Relaxed structures: I4/mcm Fe2B(001) on Fm-3m Cu(100)

1 cell of Fe2B(001) on 4 of Cu(100), with [100] along [011]; the film is strained by −0.7% and −0.7% in the plane and +0.7% along its normal. The learned potential PET-MAD placed the film on the substrate, for up to three pairs of terminations. DFT then relaxed up to 6 Å on each side of the interface, with the rest of the substrate held and the rest of the film rigid, and the same atoms of each slab alone.

The interface (12 B, 28 Cu and 24 Fe atoms), relaxed in r2SCAN+rVV10:
64
Lattice="5.0479 0 0 0 5.0479 0 0 0 38.4" pbc="T T F"
Cu 0 2.523 7.432
Cu 2.524 2.523 7.432
Cu 0 5.047 7.432
Cu 2.524 5.047 7.432
Cu 1.261 1.261 9.15
Cu 3.785 1.261 9.15
Cu 1.261 3.784 9.15
Cu 3.785 3.784 9.15
Cu 0.001 0.001 10.927
Cu 2.525 0.001 10.927
Cu 0.001 2.525 10.927
Cu 2.525 2.525 10.927
Cu 1.262 1.262 12.681
Cu 3.786 1.262 12.681
Cu 1.262 3.786 12.681
Cu 3.786 3.786 12.681
Cu 0.001 0.003 14.446
Cu 2.523 2.523 14.447
Cu 5.046 2.526 14.447
Cu 2.525 5.047 14.447
Cu 1.26 1.262 16.14
Cu 3.788 3.788 16.139
Cu 3.784 1.265 16.334
Cu 1.265 3.787 16.334
Cu 2.177 0.355 18.154
Cu 0.351 2.182 18.153
Cu 2.875 2.879 18.155
Cu 4.702 4.706 18.152
B 3.788 1.268 19.357
B 1.264 3.792 19.358
Fe 0.438 0.441 20.315
Fe 2.09 2.094 20.316
Fe 4.615 2.965 20.315
Fe 2.962 4.618 20.315
B 3.788 1.268 21.334
B 1.264 3.792 21.334
Fe 2.11 0.422 22.423
Fe 0.419 2.114 22.423
Fe 2.942 2.946 22.423
Fe 4.634 4.638 22.423
B 3.788 1.268 23.504
B 1.265 3.792 23.505
Fe 0.421 0.425 24.554
Fe 2.108 2.111 24.554
Fe 4.632 2.949 24.554
Fe 2.946 4.635 24.554
B 3.789 1.268 25.618
B 1.265 3.792 25.618
Fe 2.108 0.425 26.682
Fe 0.421 2.111 26.682
Fe 2.946 2.949 26.682
Fe 4.632 4.635 26.682
B 3.789 1.268 27.746
B 1.265 3.792 27.746
Fe 0.421 0.425 28.81
Fe 2.108 2.111 28.81
Fe 4.632 2.949 28.81
Fe 2.946 4.635 28.81
B 3.789 1.268 29.874
B 1.265 3.792 29.874
Fe 2.108 0.425 30.938
Fe 0.421 2.111 30.938
Fe 2.946 2.949 30.938
Fe 4.632 4.635 30.938

The strained slab of I4/mcm Fe2B(001) alone (12 B and 24 Fe atoms), relaxed in r2SCAN+rVV10:
36
Lattice="5.0479 0 0 0 5.0479 0 0 0 25.6" pbc="T T F"
B 3.789 1.271 7.288
B 1.266 3.795 7.288
Fe 0.413 0.419 7.976
Fe 2.118 2.124 7.976
Fe 4.643 2.942 7.976
Fe 2.937 4.648 7.976
B 3.789 1.272 9.137
B 1.266 3.796 9.138
Fe 2.106 0.431 10.138
Fe 0.425 2.112 10.138
Fe 2.949 2.955 10.138
Fe 4.63 4.636 10.138
B 3.789 1.272 11.201
B 1.266 3.796 11.201
Fe 0.422 0.429 12.268
Fe 2.109 2.115 12.268
Fe 4.633 2.953 12.268
Fe 2.946 4.639 12.268
B 3.789 1.272 13.332
B 1.266 3.796 13.332
Fe 2.109 0.429 14.396
Fe 0.422 2.115 14.396
Fe 2.946 2.953 14.396
Fe 4.633 4.639 14.396
B 3.789 1.272 15.46
B 1.266 3.796 15.46
Fe 0.422 0.429 16.524
Fe 2.109 2.115 16.524
Fe 4.633 2.953 16.524
Fe 2.946 4.639 16.524
B 3.789 1.272 17.588
B 1.266 3.796 17.588
Fe 2.109 0.429 18.652
Fe 0.422 2.115 18.652
Fe 2.946 2.953 18.652
Fe 4.633 4.639 18.652

The interface (12 B, 28 Cu and 24 Fe atoms), relaxed in r2SCAN+rVV10:
64
Lattice="5.0479 0 0 0 5.0479 0 0 0 38.4" pbc="T T F"
Cu 0 2.523 7.084
Cu 2.524 2.523 7.084
Cu 0 5.047 7.084
Cu 2.524 5.047 7.084
Cu 1.261 1.261 8.802
Cu 3.785 1.261 8.802
Cu 1.261 3.784 8.802
Cu 3.785 3.784 8.802
Cu 0.001 0.001 10.58
Cu 2.525 0.001 10.58
Cu 0.001 2.525 10.58
Cu 2.525 2.525 10.58
Cu 1.262 1.262 12.334
Cu 3.786 1.262 12.334
Cu 1.262 3.786 12.334
Cu 3.786 3.786 12.334
Cu 0 2.523 14.098
Cu 2.524 2.523 14.09
Cu 0 5.047 14.09
Cu 2.524 5.047 14.098
Cu 1.261 1.261 15.861
Cu 3.785 1.26 15.861
Cu 1.262 3.785 15.861
Cu 3.786 3.783 15.861
Cu 5.047 2.522 17.594
Cu 2.524 5.046 17.594
Cu 2.523 2.522 17.688
Cu 0 5.045 17.688
Fe 1.544 0.976 19.59
Fe 4.068 1.541 19.59
Fe 0.978 3.499 19.59
Fe 3.502 4.066 19.59
B 2.523 2.52 20.785
B 5.047 5.044 20.785
Fe 3.356 0.83 21.749
Fe 0.833 1.686 21.75
Fe 4.213 3.353 21.749
Fe 1.689 4.21 21.75
B 2.523 2.52 22.787
B 5.047 5.044 22.787
Fe 1.679 0.84 23.871
Fe 4.203 1.676 23.871
Fe 0.843 3.364 23.871
Fe 3.367 4.2 23.871
B 2.523 2.52 24.936
B 5.047 5.044 24.936
Fe 3.366 0.839 26
Fe 0.842 1.677 26
Fe 4.204 3.363 26
Fe 1.68 4.2 26
B 2.523 2.52 27.064
B 5.047 5.044 27.064
Fe 1.68 0.839 28.128
Fe 4.204 1.677 28.128
Fe 0.842 3.363 28.128
Fe 3.366 4.2 28.128
B 2.523 2.52 29.192
B 5.047 5.044 29.192
Fe 3.366 0.839 30.256
Fe 0.842 1.677 30.256
Fe 4.204 3.363 30.256
Fe 1.68 4.2 30.256
B 2.523 2.52 31.32
B 5.047 5.044 31.32

The strained slab of I4/mcm Fe2B(001) alone (12 B and 24 Fe atoms), relaxed in r2SCAN+rVV10:
36
Lattice="5.0479 0 0 0 5.0479 0 0 0 25.6" pbc="T T F"
Fe 1.645 0.874 6.954
Fe 4.169 1.642 6.954
Fe 0.876 3.399 6.954
Fe 3.402 4.167 6.954
B 2.523 2.521 8.027
B 5.047 5.045 8.028
Fe 3.366 0.84 9.076
Fe 0.842 1.678 9.076
Fe 4.204 3.364 9.076
Fe 1.68 4.201 9.076
B 2.523 2.521 10.128
B 5.047 5.045 10.128
Fe 1.68 0.839 11.204
Fe 4.204 1.678 11.204
Fe 0.842 3.363 11.204
Fe 3.366 4.202 11.204
B 2.523 2.521 12.268
B 5.047 5.045 12.268
Fe 3.366 0.84 13.332
Fe 0.842 1.677 13.332
Fe 4.204 3.364 13.332
Fe 1.68 4.201 13.332
B 2.523 2.521 14.396
B 5.047 5.045 14.396
Fe 1.68 0.84 15.46
Fe 4.204 1.677 15.46
Fe 0.842 3.364 15.46
Fe 3.366 4.201 15.46
B 2.523 2.521 16.524
B 5.047 5.045 16.524
Fe 3.366 0.84 17.588
Fe 0.842 1.677 17.588
Fe 4.204 3.364 17.588
Fe 1.68 4.201 17.588
B 2.523 2.521 18.652
B 5.047 5.045 18.652

The interface (12 B, 28 Cu and 24 Fe atoms), relaxed in r2SCAN+rVV10:
64
Lattice="5.0479 0 0 0 5.0479 0 0 0 38.4" pbc="T T F"
Cu 0 2.523 6.922
Cu 2.524 2.523 6.922
Cu 0 5.047 6.922
Cu 2.524 5.047 6.922
Cu 1.261 1.261 8.64
Cu 3.785 1.261 8.64
Cu 1.261 3.784 8.64
Cu 3.785 3.784 8.64
Cu 0.001 0.001 10.418
Cu 2.525 0.001 10.418
Cu 0.001 2.525 10.418
Cu 2.525 2.525 10.418
Cu 1.262 1.262 12.171
Cu 3.786 1.262 12.171
Cu 1.262 3.786 12.171
Cu 3.786 3.786 12.171
Cu 0.001 2.527 13.929
Cu 2.519 2.525 13.928
Cu 0.003 5.045 13.93
Cu 2.521 5.043 13.929
Cu 1.263 1.262 15.611
Cu 3.78 3.783 15.611
Cu 3.786 1.258 15.778
Cu 1.256 3.784 15.848
Cu 2.179 0.352 17.614
Cu 0.333 2.157 17.615
Cu 2.876 2.855 17.613
Cu 4.682 4.7 17.615
B 3.779 1.253 18.837
Fe 0.474 0.364 19.763
Fe 2.036 2.141 19.763
Fe 4.667 2.995 19.763
Fe 2.89 4.557 19.763
B 3.778 1.252 20.693
B 1.254 3.776 20.949
Fe 2.131 0.435 21.9
Fe 0.377 2.068 21.9
Fe 2.962 2.899 21.9
Fe 4.595 4.652 21.901
B 1.254 3.776 22.902
B 3.778 1.252 23.058
Fe 0.425 0.398 24.03
Fe 2.084 2.105 24.03
Fe 4.632 2.946 24.03
Fe 2.925 4.605 24.03
B 3.778 1.252 25.093
B 1.254 3.776 25.093
Fe 2.097 0.409 26.157
Fe 0.411 2.095 26.157
Fe 2.935 2.933 26.157
Fe 4.621 4.619 26.157
B 3.778 1.252 27.221
B 1.254 3.776 27.221
Fe 0.411 0.409 28.285
Fe 2.097 2.095 28.285
Fe 4.621 2.933 28.285
Fe 2.935 4.619 28.285
B 3.778 1.252 29.349
B 1.254 3.776 29.349
Fe 2.097 0.409 30.413
Fe 0.411 2.095 30.413
Fe 2.935 2.933 30.413
Fe 4.621 4.619 30.413
B 1.254 3.776 31.477

The strained slab of I4/mcm Fe2B(001) alone (12 B and 24 Fe atoms), relaxed in r2SCAN+rVV10:
36
Lattice="5.0479 0 0 0 5.0479 0 0 0 25.92" pbc="T T F"
B 3.778 1.251 6.914
Fe 0.405 0.365 7.63
Fe 2.102 2.138 7.629
Fe 4.664 2.927 7.63
Fe 2.891 4.624 7.629
B 3.777 1.251 8.736
B 1.254 3.775 8.768
Fe 2.102 0.418 9.769
Fe 0.405 2.085 9.769
Fe 2.944 2.927 9.769
Fe 4.611 4.624 9.769
B 3.778 1.251 10.849
B 1.254 3.775 10.783
Fe 0.416 0.404 11.895
Fe 2.091 2.099 11.895
Fe 4.625 2.938 11.895
Fe 2.93 4.613 11.895
B 3.778 1.251 12.96
B 1.254 3.775 12.96
Fe 2.097 0.408 14.024
Fe 0.411 2.094 14.024
Fe 2.934 2.932 14.024
Fe 4.621 4.618 14.024
B 3.778 1.251 15.088
B 1.254 3.775 15.088
Fe 0.411 0.408 16.152
Fe 2.097 2.094 16.152
Fe 4.621 2.932 16.152
Fe 2.934 4.618 16.152
B 3.778 1.251 17.216
B 1.254 3.775 17.216
Fe 2.097 0.408 18.28
Fe 0.411 2.094 18.28
Fe 2.934 2.932 18.28
Fe 4.621 4.618 18.28
B 1.254 3.775 19.344
